Relaxed structures: P-3m1 CaCd2P2(0001) on R-3c Al2O3(0001)

4 cells of CaCd2P2(0001) on 3 of Al2O3(0001), with [2-1-10] along [10-10]; the film is strained by −3.9% and −3.9% in the plane and +2.8% along its normal. The learned potential PET-MAD placed the film on the substrate, for up to three pairs of terminations. DFT then relaxed up to 6 Å on each side of the interface, with the rest of the substrate held and the rest of the film rigid, and the same atoms of each slab alone.

The interface (48 Al, 16 Ca, 32 Cd, 72 O and 32 P atoms), relaxed in r2SCAN+rVV10:
200
Lattice="0 8.2256 0 -7.1236 -4.1128 0 0 0 57.6" pbc="T T F"
Al -2.374 -1.37 6.668
Al -4.748 2.742 6.668
Al 0.001 2.742 6.668
O -6.32 -2.845 6.861
O -4.053 -1.332 6.86
O -6.249 0.062 6.861
O -1.5 0.062 6.861
O -3.945 1.268 6.861
O -6.427 2.781 6.86
O -1.678 2.781 6.86
O -3.874 4.175 6.861
O -1.571 5.381 6.861
Al -2.374 1.37 7.744
Al -4.749 5.483 7.744
Al 0 5.483 7.744
Al -4.749 0 8.007
Al 0 0 8.007
Al -2.374 4.112 8.007
O -5.489 -1.463 9.007
O -3.112 0.089 9.008
O -5.646 1.371 9.009
O -0.896 1.371 9.009
O -3.115 2.649 9.007
O -5.486 4.202 9.008
O -0.737 4.202 9.008
O -3.271 5.484 9.009
O -0.74 6.762 9.007
Al -4.749 2.741 9.882
Al 0 2.741 9.882
Al -2.374 6.854 9.882
Al -4.749 -2.742 10.339
Al -2.375 1.371 10.339
Al 0 5.484 10.339
O -6.396 -2.631 11.185
O -3.829 -1.371 11.185
O -6.396 -0.111 11.185
O -1.647 -0.111 11.185
O -4.022 1.482 11.185
O -6.203 2.742 11.185
O -1.454 2.742 11.185
O -4.022 4.001 11.185
O -1.647 5.595 11.185
Al -4.749 0 12.023
Al 0 0 12.023
Al -2.374 4.113 12.023
Al -2.374 -1.371 12.505
Al -4.749 2.742 12.505
Al 0 2.742 12.505
O -5.476 -1.259 13.344
O -3.295 0 13.344
O -5.476 1.26 13.344
O -0.727 1.259 13.344
O -3.102 2.853 13.344
O -5.669 4.113 13.344
O -0.92 4.113 13.344
O -3.102 5.372 13.344
O -0.727 6.966 13.344
Al -4.749 -2.742 14.182
Al -2.374 1.371 14.182
Al 0 5.484 14.182
Al -4.749 0 14.664
Al 0 0 14.664
Al -2.374 4.113 14.664
O -6.203 -2.742 15.502
O -4.022 -1.482 15.502
O -6.396 0.111 15.502
O -1.647 0.111 15.502
O -3.829 1.371 15.502
O -6.396 2.63 15.502
O -1.647 2.631 15.502
O -4.022 4.224 15.502
O -1.454 5.484 15.502
Al -2.374 -1.371 16.34
Al -4.749 2.742 16.34
Al 0 2.742 16.34
Al -4.749 -2.742 16.823
Al -2.374 1.371 16.823
Al 0 5.484 16.823
O -5.669 -1.371 17.661
O -3.102 -0.111 17.661
O -5.476 1.482 17.661
O -0.727 1.482 17.661
O -3.295 2.742 17.661
O -5.476 4.001 17.661
O -0.727 4.001 17.661
O -3.102 5.595 17.661
O -0.92 6.855 17.661
Al -4.749 0 18.512
Al 0 0 18.475
Al -2.374 4.113 18.489
Al -4.745 2.743 18.981
Al -0.002 2.744 18.981
Al -2.376 6.852 18.981
O -6.38 -2.834 19.797
O -1.479 0.004 19.798
O -6.388 2.83 19.797
O -1.651 2.842 19.829
O -3.837 4.123 19.829
O -1.634 5.375 19.828
O -4.025 -1.272 19.87
O -6.212 0.009 19.869
O -4.008 1.263 19.87
Al -4.764 -2.74 20.779
Al -7.114 1.383 20.777
Al -2.368 1.357 20.78
Al 0 0.001 21.037
Al -2.374 4.114 21.07
Al -4.749 0 21.158
O -0.906 1.285 21.9
O -5.557 4.256 21.901
O -0.66 6.798 21.899
O -5.565 1.393 22.047
O -3.07 2.701 22.018
O -0.801 4.216 22.018
O -3.25 5.423 22.019
O -5.546 -1.403 22.051
O -3.137 0.012 22.052
Al -0.137 2.687 22.51
Al -4.727 2.887 22.509
Al -2.259 6.765 22.51
Cd -5.057 -2.269 24.13
Cd -2.643 0.861 24.14
Cd -6.564 1.405 24.119
Cd -2.374 4.112 24.426
P -0.69 2.262 24.908
P -4.824 3.564 24.907
P -1.617 6.497 24.903
P -4.77 0.005 25.292
Ca -0.003 0.004 26.632
Ca -3.582 -1.999 26.967
Ca -7.079 -0.005 26.975
Ca -3.602 2.019 26.976
P -5.948 -2.067 28.621
P -2.352 0.012 28.618
P -5.952 2.087 28.62
P -2.378 4.124 28.59
Cd -4.753 0.008 29.532
Cd -1.191 2.064 29.532
Cd -4.753 4.12 29.532
Cd -1.191 6.177 29.532
Cd -5.938 -2.047 31.45
Cd -2.376 0.009 31.45
Cd -5.938 2.065 31.45
Cd -2.376 4.122 31.45
P -4.751 0.009 32.379
P -1.189 2.065 32.379
P -4.751 4.121 32.379
P -1.189 6.178 32.379
Ca -3.565 -2.049 34.095
Ca -0.003 0.008 34.095
Ca -3.565 2.064 34.095
Ca -0.003 4.12 34.095
P -5.94 -2.047 35.814
P -2.378 0.009 35.814
P -5.94 2.065 35.814
P -2.378 4.122 35.814
Cd -4.753 0.008 36.74
Cd -1.191 2.064 36.74
Cd -4.753 4.12 36.74
Cd -1.191 6.177 36.74
Cd -5.938 -2.047 38.658
Cd -2.376 0.009 38.658
Cd -5.938 2.065 38.658
Cd -2.376 4.122 38.658
P -4.751 0.009 39.587
P -1.189 2.065 39.587
P -4.751 4.121 39.587
P -1.189 6.178 39.587
Ca -3.565 -2.049 41.303
Ca -0.003 0.008 41.303
Ca -3.565 2.064 41.303
Ca -0.003 4.12 41.303
P -5.94 -2.047 43.022
P -2.378 0.009 43.022
P -5.94 2.065 43.022
P -2.378 4.122 43.022
Cd -4.753 0.008 43.948
Cd -1.191 2.064 43.948
Cd -4.753 4.12 43.948
Cd -1.191 6.177 43.948
Cd -5.938 -2.047 45.866
Cd -2.376 0.009 45.866
Cd -5.938 2.065 45.866
Cd -2.376 4.122 45.866
P -4.751 0.008 46.772
P -1.189 2.065 46.772
P -4.751 4.121 46.772
P -1.189 6.178 46.772
Ca -3.564 -2.049 48.473
Ca -0.002 0.008 48.473
Ca -3.564 2.064 48.473
Ca -0.002 4.12 48.473
P -5.94 -2.047 50.274
P -2.378 0.009 50.274
P -5.94 2.065 50.274
P -2.378 4.122 50.274
Cd -4.752 0.008 50.953
Cd -1.19 2.065 50.953
Cd -4.752 4.121 50.953
Cd -1.19 6.178 50.953

The strained slab of P-3m1 CaCd2P2(0001) alone (16 Ca, 32 Cd and 32 P atoms), relaxed in r2SCAN+rVV10:
80
Lattice="0 8.2256 0 -7.1236 -4.1128 0 0 0 40.32" pbc="T T F"
Cd -5.939 -2.052 6.886
Cd -2.378 0.004 6.886
Cd -5.939 2.06 6.886
Cd -2.378 4.117 6.886
P -4.754 0.001 7.575
P -1.192 2.057 7.575
P -4.754 4.114 7.575
P -1.192 6.17 7.575
Ca -3.564 -2.051 9.364
Ca -0.002 0.006 9.364
Ca -3.564 2.062 9.364
Ca -0.002 4.119 9.364
P -5.935 -2.046 11.078
P -2.373 0.01 11.078
P -5.935 2.067 11.078
P -2.373 4.123 11.078
Cd -4.75 0.007 11.993
Cd -1.188 2.063 11.993
Cd -4.75 4.12 11.993
Cd -1.188 6.176 11.993
Cd -5.935 -2.048 13.912
Cd -2.373 0.008 13.912
Cd -5.935 2.065 13.912
Cd -2.373 4.121 13.912
P -4.748 0.008 14.841
P -1.186 2.064 14.841
P -4.748 4.121 14.841
P -1.186 6.177 14.841
Ca -3.562 -2.049 16.557
Ca 0 0.007 16.557
Ca -3.562 2.064 16.557
Ca 0 4.12 16.557
P -5.937 -2.048 18.276
P -2.375 0.008 18.276
P -5.937 2.065 18.276
P -2.375 4.121 18.276
Cd -4.75 0.007 19.201
Cd -1.188 2.063 19.201
Cd -4.75 4.12 19.201
Cd -1.188 6.176 19.201
Cd -5.935 -2.048 21.12
Cd -2.373 0.008 21.12
Cd -5.935 2.065 21.12
Cd -2.373 4.121 21.12
P -4.748 0.008 22.049
P -1.186 2.064 22.049
P -4.748 4.121 22.049
P -1.186 6.177 22.049
Ca -3.562 -2.049 23.765
Ca 0 0.007 23.765
Ca -3.562 2.064 23.765
Ca 0 4.12 23.765
P -5.937 -2.048 25.484
P -2.375 0.008 25.484
P -5.937 2.065 25.484
P -2.375 4.121 25.484
Cd -4.75 0.007 26.409
Cd -1.188 2.063 26.409
Cd -4.75 4.12 26.409
Cd -1.188 6.176 26.409
Cd -5.935 -2.048 28.328
Cd -2.373 0.008 28.328
Cd -5.935 2.065 28.328
Cd -2.373 4.121 28.328
P -4.748 0.008 29.234
P -1.186 2.064 29.234
P -4.748 4.121 29.234
P -1.186 6.177 29.234
Ca -7.123 -4.106 30.935
Ca -3.561 -2.049 30.935
Ca -7.123 0.007 30.935
Ca -3.561 2.063 30.935
P -5.936 -2.048 32.736
P -2.375 0.008 32.736
P -5.936 2.065 32.736
P -2.375 4.121 32.736
Cd -4.748 0.008 33.415
Cd -1.187 2.064 33.415
Cd -4.748 4.12 33.415
Cd -1.187 6.177 33.415
